Relaxed structures: P63/mmc Ti(10-10) on Fm-3m NbC(100)

3 cells of Ti(10-10) on 4 of NbC(100), with [0001] along [001]; the film is strained by +1.8% and −3.5% in the plane and +0.4% along its normal. The learned potential PET-MAD placed the film on the substrate, for up to three pairs of terminations. DFT then relaxed up to 6 Å on each side of the interface, with the rest of the substrate held and the rest of the film rigid, and the same atoms of each slab alone.

The strained slab of P63/mmc Ti(10-10) alone (Ti30), relaxed in r2SCAN+rVV10:
30
Lattice="3.1643 3.1643 0 -6.3287 6.3287 0 0 0 24" pbc="T T F"
Ti 0.567 2.591 6.535
Ti -1.543 4.701 6.535
Ti -3.652 6.81 6.535
Ti 1.104 5.219 7.368
Ti -1.006 7.328 7.368
Ti -3.115 9.438 7.368
Ti -0.512 3.671 9.04
Ti -2.622 5.78 9.04
Ti -4.731 7.89 9.04
Ti 2.129 4.194 9.867
Ti 0.019 6.304 9.867
Ti -2.09 8.414 9.867
Ti 0.541 2.618 11.588
Ti -1.569 4.727 11.588
Ti -3.678 6.837 11.588
Ti 1.068 5.259 12.404
Ti -1.042 7.369 12.404
Ti -3.151 9.478 12.404
Ti -0.512 3.668 14.125
Ti -2.622 5.778 14.125
Ti -4.732 7.887 14.125
Ti 2.121 4.198 14.906
Ti 0.011 6.308 14.906
Ti -2.098 8.417 14.906
Ti 0.544 2.61 16.55
Ti -1.565 4.719 16.55
Ti -3.675 6.829 16.55
Ti 1.068 5.249 17.337
Ti -1.042 7.358 17.337
Ti -3.152 9.468 17.337
